Relaxed point defects in MgAl2S4 (Fd-3m)

Each is one defect in a periodic cell, named by the atoms that it adds and removes. Nearby atoms may have rearranged, and its site needn't be the most stable one. Unless it was free, the lattice is the bulk crystal's, which may come from another functional.

Mg in place of one Al atom (Al31Mg17S64, charge -1), relaxed in r2SCAN:
112
Lattice="10.1833 -10.1833 0 10.1833 0 10.1833 0 -10.1833 10.1833" pbc="T T T"
S 7.516 -7.757 2.425
S 2.426 -2.667 2.426
Al 5.095 -7.638 2.544
Al 2.546 -5.089 2.544
S 10.057 -10.31 2.657
S 4.973 -5.211 2.665
Mg 8.926 -6.365 3.816
Mg 3.819 -1.258 3.816
S 10.077 -12.59 4.965
S 7.777 -10.29 4.965
S 4.974 -7.518 4.972
S 2.666 -5.21 4.972
Al 7.636 -12.731 5.11
Al 10.184 -10.183 5.091
Al 2.546 -7.638 5.093
Al 5.092 -5.092 5.091
S 12.591 -10.076 5.216
S 10.291 -7.776 5.216
S 7.519 -4.974 5.209
S 5.211 -2.665 5.209
Mg 11.442 -14.001 6.365
Mg 6.366 -8.926 6.365
S 7.542 -12.826 7.54
S 10.31 -10.057 7.525
S 2.426 -7.757 7.515
S 12.611 -7.757 7.518
S 5.212 -4.973 7.516
S 7.517 -2.667 7.516
Al 7.636 -15.258 7.634
Al 5.111 -12.731 7.634
Al 2.548 -10.188 7.638
Al 12.729 -10.178 7.635
Al 10.189 -7.638 7.634
Al 7.639 -5.095 7.637
Al 5.09 -2.545 7.637
S 10.076 -15.402 7.776
S 12.852 -12.609 7.756
S 4.965 -10.291 7.776
S 15.155 -10.308 7.76
S 7.758 -7.516 7.756
S 10.059 -5.212 7.76
Mg 8.924 -11.443 8.921
Mg 3.819 -6.366 8.924
Mg 14.014 -6.353 8.906
Mg 8.912 -1.273 8.909
S 10.059 -17.711 10.058
S 7.777 -15.4 10.075
S 4.967 -12.59 10.075
S 15.156 -12.606 10.058
S 2.657 -10.308 10.058
S 12.852 -10.301 10.064
S 10.066 -7.515 10.064
S 7.761 -5.212 10.059
Al 7.639 -17.819 10.178
Al 10.184 -15.275 10.182
Al 2.548 -12.728 10.178
Al 12.729 -12.731 10.187
Al 5.092 -10.183 10.182
Al 15.276 -10.183 10.182
Al 7.636 -7.639 10.187
Al 10.184 -5.092 10.182
S 12.591 -15.15 10.29
S 10.309 -12.84 10.306
S 7.527 -10.059 10.306
S 17.699 -10.066 10.3
S 5.218 -7.777 10.29
S 15.396 -7.761 10.306
S 12.606 -4.972 10.306
S 10.302 -2.668 10.3
Mg 11.444 -19.107 11.444
Mg 6.366 -14.001 11.441
Mg 16.537 -14.014 11.459
Mg 11.456 -8.911 11.456
S 10.292 -15.149 12.588
S 12.61 -12.847 12.608
S 5.219 -10.076 12.588
S 15.396 -10.059 12.604
S 7.519 -7.757 12.608
S 10.309 -4.972 12.604
Al 15.257 -17.819 12.731
S 15.115 -15.435 12.732
Al 12.732 -15.293 12.73
Al 10.189 -12.731 12.727
Al 20.362 -12.729 12.73
Al 7.636 -10.179 12.727
Al 17.822 -10.188 12.73
S 12.826 -17.724 12.825
S 7.758 -12.61 12.85
S 17.94 -12.61 12.847
S 12.851 -7.517 12.849
S 10.065 -10.303 12.852
Mg 14.014 -11.459 14.012
Mg 8.908 -6.353 14.012
S 15.116 -17.818 15.115
S 12.733 -15.434 15.115
S 10.06 -12.606 15.155
S 7.762 -10.307 15.154
Al 12.732 -17.819 15.255
Mg 15.274 -15.275 15.275
Al 7.639 -12.729 15.272
Al 10.184 -10.184 15.274
S 17.818 -15.116 15.434
S 15.435 -12.733 15.433
S 12.607 -10.06 15.394
S 10.308 -7.761 15.393
Mg 16.537 -19.091 16.536
Mg 11.46 -14.013 16.536
S 10.303 -10.064 17.696
Al 20.363 -17.819 17.821
S 15.436 -15.115 17.816
S 17.941 -17.704 17.94
S 12.848 -12.61 17.94
